Relaxed structures from a DFT study of these cases:
- N on O's site with added H near the interface of amorphous Al2O3 on bixbyite In2O3(001)
- N on O's site near the interface of amorphous Al2O3 on bixbyite In2O3(001)

They can include metastable forms and reference structures, such as a clean host or a free molecule. Learned potentials proposed many of the starting structures, and made any amorphous part.

A periodic cell (Al44In48NO137, charge +1), relaxed in r2SCAN:
230
Lattice="10.1571 0 0 0 10.1571 0 0 0 26.5713" pbc="T T T"
O 6.629 4.093 0.065
O 2.027 4.53 0.176
O 3.892 9.412 0.325
In 2.653 7.738 0.937
In 0.131 4.954 1.039
In 7.909 2.695 1.141
In 0.21 9.797 1.074
In 2.733 2.78 1.195
In 5.31 5.412 1.198
In 7.607 7.724 1.163
In 5.284 0.537 1.26
O 9.319 1.228 2.082
O 1.205 6.418 2.12
O 6.317 9.082 2.135
O 4.226 4 2.209
O 3.996 6.768 2.307
O 1.725 9.137 2.405
O 3.666 1.318 2.534
O 8.777 4.14 2.473
O 6.766 6.302 2.505
O 9.079 8.641 2.471
O 6.514 1.732 2.611
O 1.385 3.629 2.615
In 7.832 0.113 3.329
In 2.67 5.228 3.306
In 9.998 2.675 3.67
In 0.49 7.743 3.651
In 5.515 7.735 3.66
In 4.927 2.661 3.759
In 2.668 0.141 3.981
In 7.796 5.215 4.045
O 4.008 8.71 4.742
O 1.362 1.705 4.814
O 6.452 3.669 4.819
O 9.109 6.8 4.793
O 6.794 9.179 4.846
O 8.757 1.268 4.857
O 3.664 4.128 4.89
O 1.737 6.344 4.865
O 9.22 4.024 5.247
O 6.327 6.429 5.226
O 1.256 9.106 5.2
O 4.104 1.323 5.269
In 0.162 0.493 6.215
In 2.695 2.698 6.22
In 7.788 2.691 6.222
In 5.229 4.893 6.232
In 0.162 5.578 6.215
In 2.679 7.771 6.207
In 7.761 7.772 6.203
In 5.237 9.958 6.2
O 6.346 1.357 7.173
O 1.276 4.044 7.199
O 4.108 6.437 7.185
O 9.19 9.117 7.168
O 8.739 6.357 7.548
O 3.648 9.203 7.534
O 1.723 1.279 7.571
O 9.124 1.727 7.636
O 6.81 4.122 7.553
O 1.344 6.814 7.635
O 6.419 8.745 7.619
O 4.034 3.661 7.662
In 7.76 0.165 8.394
In 2.691 5.243 8.421
In 4.87 7.794 8.742
In 9.957 7.783 8.749
In 0.504 2.705 8.755
In 5.585 2.704 8.766
In 2.688 0.169 9.094
In 7.779 5.246 9.087
O 6.424 6.827 9.833
O 6.808 1.286 9.941
O 4.026 1.741 9.917
O 9.128 3.669 9.874
O 3.639 6.386 9.95
O 1.333 8.762 9.873
O 8.726 9.214 9.931
O 1.719 4.14 9.982
O 1.261 1.372 10.346
O 6.378 4.066 10.306
O 9.202 6.439 10.331
O 4.093 9.157 10.312
In 5.206 0.541 11.308
In 2.686 2.703 11.324
In 7.801 2.72 11.279
In 0.149 4.888 11.305
In 5.256 5.614 11.263
In 2.682 7.822 11.282
In 7.736 7.793 11.271
In 0.119 10.005 11.282
O 4.145 4.052 12.171
O 6.291 9.14 12.22
O 1.239 6.44 12.349
O 9.203 1.384 12.38
O 6.438 1.819 12.638
O 6.81 6.37 12.616
O 9.099 8.772 12.643
O 1.669 9.204 12.638
O 8.77 4.127 12.66
O 4.031 6.871 12.659
O 3.633 1.355 12.818
O 1.376 3.659 12.768
In 7.694 0.143 13.403
In 2.74 5.283 13.391
In 4.944 2.789 13.824
In 0.417 7.76 13.802
In 10.006 2.748 13.937
In 5.522 7.721 13.907
In 2.559 0.118 14.207
In 7.901 5.324 14.17
O 3.893 4.329 14.836
O 8.938 7.011 14.898
O 6.975 8.977 14.856
N 4.188 9.112 14.997
O 1.111 1.443 15.122
O 6.733 3.577 15.082
O 8.693 1.139 15.199
O 5.761 1.291 15.213
O 6.158 6.169 15.274
O 2.151 6.337 15.252
O 9.37 4.184 15.381
O 1.137 8.932 15.451
Al 7.261 2.007 15.793
Al 7.987 8.097 15.946
Al 0.001 0.207 16.113
Al 4.723 0.291 16.196
Al 6.014 4.736 16.246
Al 3.102 4.995 16.305
O 3.366 1.319 16.503
O 1.637 3.948 16.461
Al 1.71 7.358 16.682
Al 1.883 2.173 16.821
Al 0.071 4.809 16.779
O 9.136 9.082 16.91
O 4.635 4.127 17.172
O 0.167 6.54 17.252
O 7.466 4.891 17.381
O 7.047 7.654 17.363
O 0.583 1.136 17.568
O 7.33 2.101 17.56
O 3.013 6.259 17.613
O 5.657 9.997 17.572
O 1.431 8.584 18.004
Al 8.01 3.513 18.434
O 9.779 3.997 18.399
Al 7.465 6.323 18.393
Al 9.835 8.142 18.352
Al 5.869 8.429 18.512
O 2.382 2.863 18.57
Al 4.121 3.232 18.598
Al 6.537 0.879 18.74
O 4.173 8.224 18.96
Al 0.713 0.734 19.306
Al 3.756 6.423 19.316
O 5.959 6.526 19.255
Al 2.566 8.776 19.317
O 4.998 1.849 19.403
O 8.771 6.97 19.441
Al 1.064 3.618 19.518
O 6.826 9.43 19.607
O 9.72 9.529 19.637
O 6.902 3.947 19.718
O 4.189 4.597 19.716
O 2.412 0.301 19.792
O 7.699 1.473 20.046
O 2.166 7.27 20.133
O 0.251 2.195 20.238
Al 5.881 5.298 20.608
O 1.803 4.741 20.67
Al 8.213 9.871 20.685
Al 3.923 1.023 20.785
Al 6.477 2.582 20.919
O 4.361 6.361 21.206
Al 8.479 6.827 21.25
O 3.078 2.441 21.544
Al 3.606 4.235 21.503
Al 1.526 6.334 21.473
O 5.543 1.218 21.743
Al 9.292 2.294 21.666
O 7.221 5.732 21.727
O 5.421 3.94 21.788
O 7.853 8.407 21.82
O 3.72 9.491 21.777
O 9.97 6.169 21.968
O 9.13 0.555 22.062
O 7.766 3.002 22.091
Al 3.982 7.736 22.224
O 0.198 3.399 22.613
O 2.338 7.316 22.767
Al 1.888 2.805 22.931
O 1.459 0.936 22.954
Al 6.875 4.229 23.081
O 2.808 4.474 23.094
Al 2.911 10.145 23.198
Al 10.136 0.049 23.421
Al 9.904 4.983 23.388
Al 6.935 8.306 23.376
Al 5.709 1.177 23.487
O 5.202 7.773 23.534
O 0.073 8.534 23.945
O 6.885 10.024 24.012
O 4.088 0.898 24.129
O 8.364 4.688 24.141
O 6.149 2.731 24.155
O 6.028 5.376 24.183
O 0.858 5.827 24.506
O 7.905 7.331 24.451
Al 1.718 7.643 24.501
O 2.491 9.29 24.627
O 1.719 2.997 24.703
O 9.485 1.021 24.814
Al 4.849 6.479 24.914
Al 2.426 4.784 24.984
Al 7.45 5.723 25.336
O 3.132 6.763 25.337
Al 7.91 0.348 25.404
Al 9.413 7.747 25.399
Al 0.481 2.176 25.617
O 4.226 4.581 25.577
Al 3.225 0.415 25.747
Al 5.369 3.203 25.653
O 6.03 6.769 26.298
O 0.87 8.024 26.3
O 8.589 9.13 26.32
O 4.257 1.959 26.444
O 6.926 1.232 26.502
O 8.795 6.315 26.546
O 1.601 1.088 26.567
O 9.632 3.217 26.561

A periodic cell (Al44In48NO137, charge +2, net moment 1 μB), relaxed in r2SCAN:
230
Lattice="10.1571 0 0 0 10.1571 0 0 0 26.5713" pbc="T T T"
O 6.519 4.053 0.118
O 1.995 4.539 0.307
O 3.898 9.485 0.349
In 2.694 7.788 0.949
In 7.899 2.712 1.104
In 0.097 4.977 1.075
In 7.612 7.771 1.133
In 0.228 9.848 1.059
In 5.31 0.59 1.239
In 2.719 2.789 1.239
In 5.356 5.444 1.25
O 9.328 1.257 2.089
O 1.204 6.452 2.143
O 6.32 9.112 2.129
O 4.215 4.046 2.229
O 4.013 6.805 2.336
O 1.727 9.182 2.411
O 3.675 1.346 2.545
O 8.752 4.151 2.473
O 6.798 6.358 2.52
O 9.079 8.677 2.464
O 6.517 1.76 2.619
O 1.386 3.637 2.689
In 7.831 0.137 3.305
In 2.659 5.261 3.297
In 0.479 7.777 3.635
In 5.516 7.779 3.65
In 4.922 2.689 3.749
In 9.977 2.69 3.665
In 2.659 0.172 3.977
In 7.791 5.241 4.039
O 1.34 1.715 4.832
O 6.435 3.703 4.818
O 9.102 6.828 4.799
O 4.002 8.741 4.76
O 8.736 1.283 4.861
O 3.651 4.16 4.903
O 1.729 6.367 4.883
O 6.788 9.214 4.851
O 6.309 6.46 5.233
O 1.243 9.125 5.205
O 4.088 1.358 5.28
O 9.2 4.047 5.254
In 0.14 0.507 6.195
In 2.67 2.729 6.199
In 7.765 2.711 6.193
In 5.205 4.924 6.211
In 0.149 5.607 6.195
In 2.66 7.798 6.193
In 7.743 7.795 6.185
In 5.216 9.979 6.18
O 6.32 1.377 7.166
O 1.25 4.075 7.199
O 4.085 6.46 7.205
O 9.176 9.134 7.173
O 6.777 4.135 7.542
O 1.691 1.306 7.582
O 9.088 1.742 7.63
O 8.722 6.38 7.553
O 6.393 8.765 7.62
O 3.619 9.226 7.553
O 3.994 3.691 7.672
O 1.331 6.851 7.656
In 7.735 0.18 8.352
In 2.664 5.276 8.402
In 0.465 2.727 8.715
In 5.547 2.714 8.718
In 4.835 7.819 8.722
In 9.935 7.802 8.736
In 2.638 0.186 9.086
In 7.746 5.254 9.051
O 6.378 6.832 9.819
O 6.769 1.28 9.926
O 3.993 1.758 9.913
O 9.086 3.675 9.855
O 1.289 8.783 9.948
O 8.681 9.233 9.915
O 1.678 4.176 9.962
O 3.599 6.412 9.992
O 6.328 4.064 10.283
O 9.165 6.457 10.332
O 4.039 9.172 10.331
O 1.213 1.397 10.361
In 5.19 0.54 11.25
In 7.732 2.718 11.234
In 5.205 5.608 11.214
In 7.689 7.801 11.215
In 2.65 2.761 11.256
In 0.101 4.892 11.257
In 2.661 7.855 11.311
In 0.038 10.041 11.26
O 4.089 4.099 12.175
O 6.218 9.116 12.225
O 1.237 6.435 12.319
O 9.107 1.381 12.392
O 6.365 1.807 12.628
O 8.681 4.145 12.594
O 6.768 6.326 12.57
O 9.013 8.794 12.611
O 1.31 3.646 12.744
O 3.581 1.366 12.768
O 3.967 6.951 12.785
O 1.537 9.244 12.785
In 7.593 0.127 13.408
In 2.683 5.285 13.421
In 0.322 7.72 13.685
In 4.883 2.786 13.798
In 5.621 7.627 13.848
In 9.864 2.807 13.85
In 2.357 0.502 14.135
In 7.796 5.262 14.149
O 8.916 6.973 14.742
O 3.64 4.112 14.815
O 6.915 8.901 14.871
O 0.775 1.4 15.12
O 6.552 3.523 15.09
O 5.534 1.123 15.184
O 8.399 1.21 15.202
O 2.489 8.845 15.242
O 9.247 4.178 15.305
O 6.072 6.093 15.279
O 2.092 6.216 15.36
Al 6.941 1.95 15.817
Al 8.074 8.054 15.892
N 3.683 8.632 15.89
Al 9.726 0.571 16.219
O 3.129 1.18 16.196
Al 4.573 0.161 16.291
Al 5.987 4.707 16.341
Al 2.972 4.765 16.324
O 1.436 3.856 16.459
O 9.4 9.059 16.579
Al 2.473 7.359 16.686
Al 1.792 2.132 16.85
Al 10.026 4.778 16.758
O 4.583 3.946 17.112
O 9.623 6.429 17.307
O 7.427 4.788 17.392
O 7.219 7.693 17.359
O 0.465 1.188 17.613
O 7.202 1.989 17.555
O 5.549 9.872 17.622
O 2.989 5.964 17.682
O 1.544 8.307 17.898
O 9.687 3.871 18.343
Al 7.88 6.319 18.284
Al 9.936 8.038 18.283
Al 7.929 3.39 18.439
O 2.404 2.773 18.483
Al 4.142 3.154 18.623
Al 5.923 8.182 18.594
Al 6.455 0.757 18.787
O 4.159 7.933 18.904
Al 0.721 0.715 19.341
O 6.352 6.49 19.258
Al 2.618 8.673 19.328
O 4.932 1.719 19.362
Al 1.038 3.61 19.385
Al 3.377 6.151 19.478
O 9.733 9.513 19.473
O 8.976 7.025 19.562
O 6.8 9.346 19.63
O 2.422 0.224 19.701
O 6.877 3.826 19.734
O 4.274 4.501 19.716
O 7.702 1.4 20.014
O 0.317 2.202 20.229
O 1.816 4.94 20.185
O 2.152 7.329 20.32
Al 6.031 5.312 20.558
Al 8.255 9.782 20.643
Al 3.961 0.977 20.798
Al 6.56 2.539 20.976
O 4.4 6.305 21.159
Al 8.616 6.792 21.302
O 3.146 2.447 21.526
Al 3.809 4.173 21.49
O 5.573 1.215 21.743
Al 9.347 2.259 21.658
O 7.367 5.654 21.72
Al 1.677 6.151 21.652
O 5.53 3.942 21.825
O 7.921 8.375 21.829
O 3.746 9.501 21.751
O 9.244 0.498 21.972
O 7.827 2.926 22.137
O 10.089 6.114 22.057
Al 4.034 7.717 22.189
O 0.207 3.398 22.565
O 2.552 4.67 22.631
Al 1.886 2.861 22.846
O 1.522 0.977 22.946
O 2.454 7.33 22.865
Al 6.984 4.248 23.102
Al 2.962 10.15 23.207
Al 0.044 0.056 23.401
Al 6.971 8.307 23.368
Al 5.762 1.189 23.499
Al 9.991 4.962 23.451
O 5.245 7.762 23.495
O 0.147 8.555 23.95
O 6.939 10.036 23.987
O 4.135 0.924 24.12
O 6.196 2.739 24.169
O 8.46 4.674 24.195
O 6.155 5.415 24.163
O 7.979 7.382 24.452
Al 1.792 7.699 24.544
O 1.736 3.163 24.623
O 0.915 5.865 24.582
O 2.523 9.351 24.658
O 9.528 1.068 24.757
Al 4.866 6.381 24.894
Al 2.376 4.89 25.208
O 4.152 4.603 25.318
Al 7.51 5.801 25.282
Al 7.963 0.376 25.377
Al 9.477 7.786 25.406
O 3.17 6.82 25.465
Al 0.51 2.261 25.565
Al 5.305 3.28 25.584
Al 3.254 0.481 25.752
O 6.05 6.753 26.295
O 0.905 8.083 26.328
O 8.644 9.17 26.308
O 4.248 2.021 26.433
O 1.619 1.175 26.526
O 6.972 1.195 26.513
O 9.631 3.235 26.55
O 8.82 6.353 26.553

A periodic cell (Al44In48NO137, charge +1, net moment 2 μB), relaxed in r2SCAN:
230
Lattice="10.1571 0 0 0 10.1571 0 0 0 26.5713" pbc="T T T"
O 6.697 4.121 0.064
O 2.118 4.537 0.163
O 3.898 9.348 0.324
In 0.181 4.946 1.007
In 2.63 7.722 0.975
In 0.212 9.794 1.072
In 7.952 2.71 1.171
In 2.751 2.766 1.186
In 5.298 5.403 1.171
In 7.621 7.712 1.181
In 5.26 0.499 1.298
O 9.321 1.224 2.076
O 1.21 6.408 2.119
O 6.329 9.073 2.137
O 4.256 3.973 2.198
O 3.997 6.746 2.308
O 1.72 9.133 2.412
O 3.664 1.301 2.546
O 8.815 4.152 2.478
O 6.759 6.285 2.495
O 9.088 8.638 2.471
O 6.524 1.717 2.592
O 1.403 3.619 2.596
In 7.843 0.108 3.342
In 2.684 5.21 3.311
In 10.019 2.682 3.681
In 0.493 7.734 3.663
In 5.52 7.717 3.667
In 4.94 2.65 3.765
In 2.67 0.133 4
In 7.803 5.21 4.044
O 4.012 8.699 4.737
O 1.371 1.703 4.817
O 6.465 3.659 4.813
O 9.111 6.795 4.791
O 6.797 9.169 4.843
O 8.77 1.268 4.852
O 3.677 4.117 4.885
O 1.743 6.335 4.859
O 9.229 4.021 5.248
O 6.336 6.418 5.223
O 1.261 9.099 5.204
O 4.113 1.315 5.27
In 0.169 0.489 6.225
In 2.706 2.692 6.231
In 7.797 2.689 6.23
In 5.239 4.886 6.238
In 0.168 5.573 6.224
In 2.686 7.762 6.213
In 7.766 7.766 6.211
In 5.243 9.951 6.207
O 6.353 1.354 7.169
O 1.286 4.038 7.199
O 4.115 6.431 7.182
O 9.193 9.112 7.163
O 8.743 6.35 7.545
O 3.653 9.199 7.529
O 1.731 1.274 7.57
O 9.133 1.723 7.635
O 6.819 4.12 7.552
O 1.348 6.807 7.632
O 6.422 8.74 7.616
O 4.044 3.657 7.66
In 7.763 0.162 8.399
In 2.698 5.238 8.429
In 4.874 7.791 8.749
In 0.51 2.702 8.764
In 5.593 2.703 8.776
In 9.961 7.779 8.755
In 2.693 0.166 9.099
In 7.782 5.246 9.095
O 6.429 6.827 9.831
O 6.814 1.288 9.938
O 4.029 1.741 9.916
O 9.131 3.666 9.873
O 3.646 6.384 9.949
O 1.34 8.759 9.863
O 8.731 9.21 9.923
O 1.722 4.136 9.981
O 1.265 1.369 10.344
O 6.381 4.069 10.306
O 9.206 6.436 10.326
O 4.098 9.157 10.308
In 5.209 0.543 11.315
In 2.69 2.702 11.332
In 7.805 2.723 11.288
In 0.15 4.885 11.312
In 5.264 5.619 11.281
In 2.686 7.819 11.283
In 7.735 7.794 11.278
In 0.117 10.003 11.28
O 4.147 4.054 12.172
O 6.295 9.146 12.217
O 1.242 6.439 12.341
O 9.21 1.384 12.383
O 6.438 1.825 12.633
O 6.816 6.375 12.615
O 9.103 8.768 12.632
O 1.661 9.197 12.62
O 8.774 4.129 12.664
O 4.036 6.882 12.665
O 3.633 1.353 12.816
O 1.377 3.659 12.769
In 7.7 0.147 13.41
In 2.744 5.292 13.39
In 4.945 2.789 13.832
In 0.404 7.749 13.801
In 5.522 7.761 13.927
In 10.011 2.751 13.952
In 2.531 0.105 14.188
In 7.895 5.331 14.173
O 3.885 4.335 14.835
O 8.944 6.996 14.912
O 7.011 8.99 14.851
N 4.168 9.165 14.986
O 1.141 1.451 15.137
O 6.729 3.598 15.075
O 8.71 1.168 15.202
O 5.777 1.298 15.204
O 2.129 6.345 15.244
O 6.139 6.188 15.269
O 9.366 4.182 15.389
O 1.105 8.939 15.437
Al 7.263 2.027 15.786
Al 7.996 8.106 15.941
Al 10.156 0.208 16.118
Al 4.717 0.333 16.198
Al 5.998 4.754 16.233
Al 3.091 5.012 16.299
O 1.632 3.963 16.475
O 3.421 1.412 16.597
Al 1.688 7.372 16.667
Al 1.886 2.187 16.829
Al 0.066 4.82 16.781
O 9.124 9.096 16.927
O 4.625 4.161 17.173
O 0.16 6.549 17.267
O 7.452 4.902 17.373
O 7.037 7.663 17.355
O 0.58 1.147 17.569
O 7.324 2.115 17.558
O 3.01 6.285 17.6
O 5.653 10.01 17.567
O 1.424 8.599 17.991
Al 9.828 8.148 18.348
Al 7.997 3.531 18.425
O 9.764 4.011 18.405
Al 7.446 6.332 18.382
Al 5.863 8.448 18.497
O 2.356 2.875 18.593
Al 4.099 3.221 18.567
Al 6.534 0.889 18.732
O 4.171 8.238 18.965
O 5.936 6.524 19.245
Al 0.71 0.749 19.304
Al 3.767 6.426 19.292
Al 2.558 8.781 19.301
O 4.997 1.864 19.404
O 8.749 6.97 19.442
Al 1.041 3.628 19.523
O 6.825 9.438 19.601
O 9.725 9.536 19.641
O 6.9 3.964 19.721
O 4.171 4.589 19.707
O 2.406 0.306 19.786
O 7.694 1.482 20.047
O 2.158 7.277 20.125
O 0.237 2.203 20.249
Al 5.862 5.298 20.6
O 1.782 4.741 20.689
Al 8.216 9.882 20.669
Al 3.907 1.029 20.769
Al 6.462 2.59 20.906
O 4.349 6.359 21.198
Al 8.453 6.819 21.242
O 3.061 2.433 21.548
Al 3.583 4.232 21.489
Al 1.496 6.342 21.454
O 5.53 1.215 21.728
Al 9.267 2.305 21.666
O 5.4 3.941 21.787
O 7.171 5.761 21.755
O 7.871 8.418 21.808
O 3.702 9.496 21.767
O 9.942 6.163 21.97
O 9.114 0.566 22.066
O 7.747 3.028 22.084
Al 3.955 7.744 22.181
O 0.179 3.39 22.642
O 2.319 7.31 22.75
Al 1.88 2.8 22.935
O 1.453 0.923 22.982
Al 6.818 4.235 23.084
O 2.817 4.455 23.099
Al 2.906 10.131 23.2
Al 6.965 8.336 23.348
Al 10.118 0.05 23.418
Al 9.87 4.979 23.395
Al 5.698 1.169 23.461
O 5.216 7.833 23.482
O 0.055 8.536 23.953
O 6.889 10.037 24.009
O 4.093 0.869 24.139
O 6.163 2.711 24.134
O 8.307 4.711 24.135
O 5.905 5.345 24.26
O 0.85 5.809 24.505
O 7.86 7.332 24.463
Al 1.71 7.599 24.489
O 2.521 9.231 24.62
O 1.737 2.983 24.71
O 9.477 1.029 24.816
Al 4.905 6.677 24.87
Al 2.468 4.769 24.95
O 3.178 6.664 25.263
Al 7.893 0.393 25.401
Al 7.418 5.696 25.373
Al 9.385 7.759 25.397
Al 0.497 2.162 25.61
O 4.287 4.381 25.617
Al 3.231 0.364 25.749
Al 5.528 3.009 25.738
O 6.016 6.807 26.309
O 0.873 7.997 26.291
O 8.565 9.165 26.326
O 6.867 1.361 26.426
O 4.266 1.874 26.478
O 8.79 6.322 26.543
O 1.608 1.054 26.555
O 9.663 3.212 26.56

A periodic cell (Al44In48NO137, charge +3), relaxed in r2SCAN:
230
Lattice="10.1571 0 0 0 10.1571 0 0 0 26.5713" pbc="T T T"
O 8.816 6.341 0.003
O 6.583 4.118 0.057
O 2.034 4.535 0.291
O 3.911 9.475 0.342
In 2.691 7.792 0.963
In 7.922 2.723 1.106
In 0.124 4.976 1.088
In 0.231 9.846 1.066
In 5.321 0.585 1.244
In 2.736 2.78 1.248
In 7.629 7.772 1.158
In 5.362 5.454 1.262
O 9.337 1.266 2.078
O 1.22 6.454 2.141
O 6.33 9.116 2.134
O 4.238 4.038 2.219
O 4.019 6.806 2.339
O 1.735 9.185 2.411
O 3.689 1.339 2.547
O 8.765 4.156 2.471
O 6.804 6.357 2.524
O 9.092 8.685 2.472
O 6.531 1.771 2.604
O 1.391 3.647 2.672
In 7.838 0.144 3.315
In 2.674 5.262 3.31
In 0.488 7.777 3.647
In 9.989 2.693 3.674
In 5.524 7.783 3.664
In 4.936 2.684 3.758
In 2.67 0.171 3.987
In 7.798 5.241 4.048
O 1.351 1.719 4.832
O 6.446 3.7 4.82
O 9.107 6.829 4.798
O 4.007 8.742 4.766
O 8.748 1.287 4.86
O 3.659 4.153 4.897
O 1.733 6.368 4.884
O 6.794 9.217 4.854
O 6.317 6.458 5.233
O 1.251 9.128 5.207
O 4.096 1.356 5.283
O 9.208 4.046 5.253
In 0.147 0.507 6.204
In 2.677 2.725 6.208
In 7.773 2.71 6.203
In 5.211 4.924 6.215
In 0.151 5.607 6.203
In 2.666 7.799 6.202
In 7.75 7.795 6.192
In 5.221 9.979 6.194
O 6.329 1.375 7.175
O 1.252 4.07 7.203
O 4.089 6.458 7.196
O 9.183 9.133 7.18
O 6.778 4.13 7.546
O 1.696 1.302 7.595
O 9.095 1.739 7.633
O 8.726 6.377 7.55
O 6.4 8.764 7.626
O 3.624 9.226 7.567
O 3.999 3.687 7.669
O 1.334 6.853 7.659
In 7.744 0.177 8.367
In 2.664 5.269 8.397
In 0.468 2.718 8.728
In 5.546 2.707 8.722
In 4.841 7.814 8.726
In 9.941 7.802 8.741
In 2.643 0.184 9.106
In 7.744 5.25 9.05
O 6.382 6.824 9.819
O 6.77 1.275 9.937
O 3.994 1.761 9.929
O 9.083 3.667 9.859
O 8.699 9.234 9.931
O 1.68 4.164 9.97
O 3.598 6.403 9.965
O 1.291 8.779 9.977
O 6.318 4.052 10.29
O 9.166 6.448 10.315
O 1.217 1.386 10.39
O 4.036 9.169 10.355
In 7.729 2.711 11.239
In 5.191 5.594 11.203
In 7.716 7.787 11.21
In 5.193 0.542 11.259
In 2.646 2.765 11.275
In 0.1 4.892 11.252
In 2.656 7.827 11.307
In 0.056 10.018 11.299
O 4.071 4.102 12.222
O 6.252 9.11 12.196
O 1.218 6.435 12.284
O 9.113 1.372 12.4
O 6.771 6.311 12.549
O 8.684 4.137 12.591
O 9.048 8.766 12.646
O 6.364 1.799 12.659
O 3.995 6.878 12.701
O 3.58 1.414 12.793
O 1.322 3.659 12.79
O 1.56 9.22 12.888
In 7.612 0.112 13.397
In 2.641 5.335 13.446
In 4.876 2.837 13.793
In 9.86 2.802 13.844
In 5.622 7.643 13.772
In 0.328 7.65 13.783
In 2.401 0.464 14.135
In 7.778 5.265 14.128
O 8.791 6.982 14.748
O 3.635 8.73 14.671
O 3.699 4.326 14.887
O 6.825 8.961 14.885
O 0.764 1.36 15.13
O 6.537 3.554 15.079
O 1.712 6.705 15.147
O 8.367 1.222 15.199
O 5.451 1.212 15.274
O 9.223 4.164 15.301
O 6.048 6.15 15.288
Al 6.919 1.976 15.823
Al 7.98 8.073 15.874
N 3.642 8.667 15.981
Al 9.67 0.563 16.218
O 3.034 1.075 16.196
Al 5.986 4.747 16.317
Al 4.558 0.174 16.358
O 1.44 3.863 16.357
Al 3.083 4.53 16.502
O 9.343 9.053 16.58
Al 10.01 4.795 16.727
Al 2.334 7.348 16.66
Al 1.703 2.098 16.788
O 4.656 3.861 17.158
O 9.626 6.427 17.324
O 7.417 4.801 17.385
O 7.2 7.707 17.381
O 0.412 1.189 17.62
O 7.215 1.984 17.565
O 2.931 5.938 17.562
O 5.548 9.877 17.668
O 1.504 8.334 17.885
O 9.696 3.867 18.308
Al 7.864 6.324 18.284
Al 9.882 8.051 18.272
O 2.414 2.831 18.386
Al 7.928 3.403 18.418
Al 5.906 8.179 18.61
Al 4.166 3.11 18.677
Al 6.482 0.746 18.807
O 4.119 7.891 18.854
Al 0.693 0.706 19.344
O 6.331 6.484 19.261
Al 2.598 8.679 19.31
O 4.942 1.694 19.395
Al 1.03 3.614 19.36
Al 3.341 6.151 19.457
O 9.708 9.508 19.48
O 8.947 7.027 19.568
O 2.409 0.232 19.681
O 6.877 3.816 19.728
O 4.259 4.512 19.696
O 6.78 9.331 19.666
O 7.706 1.384 20.037
O 1.814 4.952 20.145
O 0.325 2.212 20.22
O 2.122 7.331 20.293
Al 6.022 5.305 20.552
Al 8.244 9.77 20.669
Al 3.968 0.968 20.826
Al 6.559 2.528 20.979
O 4.371 6.3 21.156
Al 8.6 6.789 21.308
O 3.142 2.459 21.503
Al 3.801 4.192 21.486
Al 1.658 6.157 21.645
Al 9.344 2.255 21.654
O 7.344 5.653 21.733
O 3.738 9.494 21.748
O 5.573 1.211 21.763
O 5.52 3.938 21.81
O 7.92 8.367 21.855
O 9.249 0.496 21.977
O 10.072 6.099 22.05
O 7.826 2.929 22.132
Al 4.024 7.711 22.196
O 0.197 3.391 22.571
O 2.535 4.678 22.616
Al 1.881 2.857 22.836
O 1.526 0.973 22.937
O 2.43 7.341 22.853
Al 6.973 4.235 23.096
Al 2.956 10.139 23.214
Al 0.046 0.052 23.41
Al 6.976 8.301 23.394
Al 5.765 1.181 23.515
Al 9.967 4.955 23.455
O 5.238 7.763 23.504
O 0.121 8.546 23.956
O 6.945 10.032 24.002
O 4.136 0.907 24.125
O 6.187 2.748 24.158
O 8.427 4.667 24.195
O 6.113 5.41 24.156
O 7.951 7.338 24.474
Al 1.767 7.698 24.547
O 1.758 3.16 24.612
O 0.9 5.853 24.576
O 2.505 9.348 24.662
O 9.542 1.068 24.767
Al 4.86 6.436 24.908
Al 2.381 4.895 25.182
O 4.179 4.602 25.33
Al 7.974 0.381 25.388
Al 7.484 5.741 25.351
O 3.155 6.807 25.439
Al 9.454 7.767 25.417
Al 0.534 2.262 25.564
Al 5.334 3.267 25.602
Al 3.258 0.475 25.757
O 6.033 6.76 26.3
O 0.899 8.069 26.325
O 8.636 9.166 26.313
O 4.27 2.021 26.437
O 1.638 1.179 26.527
O 6.974 1.235 26.495
O 9.658 3.255 26.538
